Relaxed structures: Pnma LaScO3(001) on F-43m InP(110)

1 cell of LaScO3(001) on 2 of InP(110), with [100] along [001]; the film is strained by +3.0% and +1.7% in the plane and −1.7% along its normal. The learned potential PET-MAD placed the film on the substrate, for up to three pairs of terminations. DFT then relaxed up to 6 Å on each side of the interface, with the rest of the substrate held and the rest of the film rigid, and the same atoms of each slab alone.

The interface (22 In, 14 La, 42 O, 22 P and 14 Sc atoms), relaxed in r2SCAN+rVV10:
114
Lattice="0 5.886 0 -8.3241 0 0 0 0 56" pbc="T T F"
P -6.245 4.235 7.345
P -2.083 4.235 7.345
In -4.165 5.468 8.006
In -0.003 5.468 8.006
In -6.24 2.93 9.565
In -2.079 2.93 9.565
P -8.322 1.466 9.665
P -4.16 1.466 9.665
P -6.242 4.383 11.699
P -2.08 4.383 11.699
In -8.322 5.865 11.759
In -4.16 5.865 11.759
P -4.162 1.472 13.805
P 0 1.472 13.805
In -6.243 2.943 13.805
In -2.081 2.943 13.805
In -4.162 0 15.886
In 0 0 15.886
P -6.243 4.415 15.886
P -2.081 4.415 15.886
P -4.162 1.472 17.967
P 0 1.472 17.967
In -6.243 2.943 17.967
In -2.081 2.943 17.967
In -4.162 0 20.048
In 0 0 20.048
P -6.243 4.415 20.048
P -2.081 4.415 20.048
P -4.162 1.472 22.129
P 0 1.472 22.129
In -6.243 2.943 22.129
In -2.081 2.943 22.129
P -6.242 4.39 24.232
P -2.08 4.425 24.202
In -8.307 5.878 24.2
In -4.177 5.878 24.2
P -8.316 1.48 26.272
P -4.168 1.48 26.272
In -2.08 2.92 26.254
In -6.242 2.964 26.362
In -4.107 5.727 28.191
In -0.048 5.728 28.191
P -2.078 4.171 28.436
P -6.241 4.319 28.509
O -3.976 0.706 30.158
O -0.17 0.707 30.159
O -6.232 2.252 31.233
Sc -8.312 2.462 31.201
Sc -4.151 2.462 31.2
La -2.071 5.367 31.182
La -6.233 5.756 31.169
O -2.07 2.742 31.619
O -8.007 4.361 32.137
O -4.46 4.36 32.135
O -8.126 1.434 32.926
O -4.335 1.433 32.926
O -2.071 5.604 33.473
La -6.229 2.784 33.776
Sc -4.137 5.459 33.93
Sc -0.004 5.461 33.931
La -2.069 2.239 33.998
O -6.233 5.295 34.339
O -3.741 3.736 35.063
O -0.398 3.741 35.068
O -3.694 0.769 35.57
O -0.463 0.782 35.562
O -6.227 2.286 36.146
La -2.073 5.167 36.61
Sc -8.31 2.502 36.702
Sc -4.147 2.502 36.704
La -6.227 5.726 36.797
O -2.075 2.713 37.26
O -7.842 4.23 37.846
O -4.607 4.236 37.839
O -7.838 1.284 38.347
O -4.604 1.293 38.358
O -2.074 5.653 38.935
La -6.224 2.784 39.398
Sc -8.312 5.447 39.492
Sc -4.15 5.447 39.49
La -2.071 2.223 39.584
O -6.228 5.229 40.049
O -3.693 3.712 40.625
O -0.455 3.721 40.631
O -3.694 0.769 41.147
O -0.463 0.782 41.139
O -6.227 2.286 41.723
La -2.073 5.167 42.187
Sc -8.31 2.502 42.279
Sc -4.147 2.502 42.281
La -6.227 5.726 42.374
O -2.075 2.713 42.837
O -7.842 4.23 43.423
O -4.607 4.236 43.416
O -7.824 1.266 43.908
O -4.635 1.269 43.916
O -2.068 5.645 44.535
La -6.231 2.794 44.954
Sc -8.314 5.463 45.066
Sc -4.147 5.462 45.066
La -2.071 2.179 45.198
O -6.23 5.212 45.626
O -3.855 3.608 46.024
O -0.286 3.61 46.024
O -0.433 0.769 46.748
O -3.705 0.767 46.75
O -6.231 2.227 47.567
Sc -4.13 2.69 47.748
Sc -0.007 2.692 47.746
La -2.067 5.187 47.919
La -6.228 5.563 47.901
O -2.068 2.765 48.054
O -8.144 4.496 48.658
O -4.314 4.494 48.661

The strained slab of Pnma LaScO3(001) alone (14 La, 42 O and 14 Sc atoms), relaxed in r2SCAN+rVV10:
70
Lattice="0 5.886 0 -8.3241 0 0 0 0 32" pbc="T T F"
O -3.984 0.533 6.83
O -0.155 0.533 6.83
O -6.231 2.257 7.46
La -2.069 5.328 7.59
La -6.231 5.715 7.593
Sc -8.291 2.329 7.742
Sc -4.17 2.329 7.742
O -2.069 2.767 7.947
O -7.899 4.253 8.725
O -4.565 4.253 8.724
O -8.026 1.413 9.47
O -4.433 1.413 9.47
O -2.07 5.664 9.874
La -6.229 2.83 10.3
Sc -8.315 5.442 10.423
Sc -4.148 5.441 10.423
La -2.067 2.228 10.522
O -6.232 5.269 10.923
O -3.687 3.737 11.568
O -0.449 3.741 11.573
O -3.693 0.773 12.079
O -0.462 0.785 12.071
O -6.226 2.289 12.654
La -2.072 5.17 13.119
Sc -8.309 2.506 13.21
Sc -4.146 2.505 13.213
La -6.226 5.729 13.305
O -2.074 2.716 13.768
O -4.606 4.239 14.347
O -7.841 4.233 14.354
O -7.837 1.287 14.856
O -4.603 1.296 14.866
O -2.073 5.656 15.444
La -6.224 2.788 15.907
Sc -8.311 5.45 16
Sc -4.149 5.45 15.999
La -2.07 2.226 16.092
O -6.227 5.232 16.558
O -3.692 3.715 17.134
O -0.454 3.724 17.14
O -0.462 0.785 17.648
O -3.693 0.773 17.656
O -6.226 2.289 18.231
La -2.072 5.17 18.696
Sc -8.309 2.506 18.787
Sc -4.146 2.505 18.79
La -6.226 5.729 18.882
O -2.074 2.716 19.346
O -7.841 4.233 19.931
O -4.606 4.239 19.924
O -7.823 1.269 20.417
O -4.634 1.272 20.424
O -2.067 5.648 21.043
La -6.23 2.797 21.462
Sc -8.313 5.466 21.574
Sc -4.147 5.466 21.574
La -2.07 2.182 21.706
O -6.229 5.216 22.135
O -3.854 3.611 22.533
O -0.285 3.613 22.532
O -3.704 0.77 23.259
O -0.432 0.773 23.256
O -6.23 2.23 24.075
Sc -4.129 2.693 24.257
Sc -0.006 2.695 24.255
La -2.066 5.191 24.428
La -6.227 5.566 24.409
O -2.067 2.768 24.563
O -8.143 4.499 25.166
O -4.313 4.497 25.169

The interface (22 In, 14 La, 42 O, 22 P and 14 Sc atoms), relaxed in r2SCAN+rVV10:
114
Lattice="0 5.886 0 -8.3241 0 0 0 0 56" pbc="T T F"
P -6.245 4.235 7.394
P -2.083 4.235 7.394
In -4.165 5.468 8.055
In -0.003 5.468 8.055
In -6.24 2.93 9.614
In -2.079 2.93 9.614
P -8.322 1.466 9.714
P -4.16 1.466 9.714
P -6.242 4.383 11.748
P -2.08 4.383 11.748
In -8.322 5.865 11.808
In -4.16 5.865 11.808
P -4.162 1.472 13.854
P 0 1.472 13.854
In -6.243 2.943 13.854
In -2.081 2.943 13.854
In -4.162 0 15.935
In 0 0 15.935
P -6.243 4.415 15.935
P -2.081 4.415 15.935
P -4.162 1.472 18.016
P 0 1.472 18.016
In -6.243 2.943 18.016
In -2.081 2.943 18.016
In -4.162 0 20.097
In 0 0 20.097
P -6.243 4.415 20.097
P -2.081 4.415 20.097
P -4.162 1.472 22.178
P 0 1.472 22.178
In -6.243 2.943 22.178
In -2.081 2.943 22.178
In -4.189 5.816 24.204
In -8.278 0.041 24.287
P -6.269 4.376 24.286
P -2.039 4.442 24.254
P -4.194 1.454 26.206
In -2.098 2.817 26.212
P -8.259 1.492 26.429
In -6.168 3.015 26.461
P -2.218 4.383 28.211
In -8.284 5.575 28.232
In -3.992 0.449 28.52
P -6.008 4.51 28.538
O -2.319 3.696 29.726
O -6.441 1.672 30.231
O -0.355 0.059 30.424
La -0.255 2.492 30.9
La -4.648 2.878 30.859
Sc -2.355 5.493 31.046
Sc -6.538 5.729 31.003
O -4.469 5.309 31.535
O -7.029 3.867 32.068
O -1.803 4.004 32.273
O -1.986 1.034 32.457
O -6.92 0.817 32.762
O -4.49 2.465 33.198
La -0.287 5.332 33.693
Sc -6.573 2.651 33.765
Sc -2.391 2.67 33.751
La -4.509 5.885 33.862
O -0.306 2.817 34.319
O -6.133 4.389 34.891
O -2.872 4.376 34.922
O -2.867 1.437 35.408
O -6.098 1.45 35.416
O -0.306 5.819 35.992
La -4.477 2.939 36.456
Sc -2.389 5.603 36.548
La -0.307 2.379 36.643
Sc -6.55 5.604 36.55
O -4.478 5.392 37.106
O -7.011 3.87 37.684
O -1.922 3.875 37.692
O -7.008 0.926 38.203
O -1.917 0.936 38.193
O -4.477 2.453 38.781
La -0.304 5.321 39.244
Sc -6.553 2.658 39.336
Sc -2.392 2.659 39.338
La -4.475 5.882 39.43
O -0.307 2.876 39.895
O -6.097 4.393 40.471
O -2.858 4.384 40.477
O -2.867 1.437 40.985
O -6.098 1.45 40.993
O -0.306 5.819 41.569
La -4.477 2.939 42.033
Sc -6.55 5.604 42.127
Sc -2.389 5.603 42.125
La -0.307 2.379 42.22
O -4.478 5.392 42.683
O -7.011 3.87 43.262
O -1.922 3.875 43.269
O -1.853 0.949 43.717
O -7.003 0.909 43.803
O -4.505 2.513 44.336
Sc -6.532 2.627 44.907
Sc -2.403 2.66 44.886
La -0.294 5.314 44.866
La -4.495 5.8 44.996
O -0.309 2.847 45.461
O -6.27 4.482 45.931
O -3.042 1.258 46.24
O -2.761 4.259 46.197
O -6.154 1.481 46.681
O -0.302 5.84 47.399
Sc -2.485 0.086 47.699
La -0.12 2.464 47.736
La -4.348 2.891 47.736
Sc -6.466 5.391 47.681
O -4.414 5.349 48.08
O -2.289 1.893 48.631
O -6.659 3.619 48.581

The strained slab of Pnma LaScO3(001) alone (14 La, 42 O and 14 Sc atoms), relaxed in r2SCAN+rVV10:
70
Lattice="0 5.886 0 -8.3241 0 0 0 0 32" pbc="T T F"
O -2.455 3.418 6.712
O -6.416 1.682 6.751
O -0.344 5.846 7.275
La -0.406 2.418 7.626
La -4.632 2.837 7.598
Sc -2.273 5.227 7.64
Sc -6.616 5.8 7.652
O -4.459 5.361 7.938
O -6.928 3.833 8.655
O -2.047 1.032 9.133
O -1.722 4.047 9.104
O -6.813 0.835 9.396
O -4.456 2.49 9.892
La -0.255 5.397 10.343
Sc -6.549 2.678 10.43
Sc -2.362 2.647 10.455
La -4.457 5.876 10.459
O -0.26 2.763 10.976
O -6.104 4.412 11.524
O -2.889 4.369 11.611
O -6.075 1.441 12.08
O -2.844 1.428 12.072
O -0.284 5.81 12.656
La -4.454 2.93 13.12
Sc -6.528 5.594 13.214
Sc -2.366 5.594 13.212
La -0.284 2.37 13.307
O -4.456 5.383 13.77
O -6.988 3.861 14.348
O -1.899 3.866 14.356
O -6.985 0.917 14.867
O -1.895 0.926 14.857
O -4.454 2.444 15.445
La -0.281 5.312 15.908
Sc -6.531 2.649 16
Sc -2.369 2.649 16.002
La -4.452 5.873 16.094
O -0.285 2.867 16.559
O -6.074 4.384 17.135
O -2.836 4.375 17.141
O -2.844 1.428 17.649
O -6.075 1.441 17.657
O -0.284 5.81 18.233
La -4.454 2.93 18.697
Sc -6.528 5.594 18.791
Sc -2.366 5.594 18.789
La -0.284 2.37 18.884
O -4.456 5.383 19.347
O -6.988 3.861 19.926
O -1.899 3.866 19.933
O -1.83 0.94 20.381
O -6.981 0.9 20.467
O -4.482 2.504 21
Sc -2.38 2.651 21.549
La -0.272 5.305 21.53
Sc -6.51 2.618 21.571
La -4.473 5.791 21.66
O -0.286 2.838 22.125
O -6.247 4.473 22.596
O -3.019 1.249 22.904
O -2.739 4.25 22.861
O -6.131 1.471 23.346
O -0.279 5.831 24.063
Sc -6.443 5.382 24.345
Sc -2.462 0.076 24.363
La -0.097 2.455 24.4
La -4.325 2.882 24.4
O -4.392 5.34 24.744
O -6.636 3.61 25.245
O -2.266 1.884 25.295
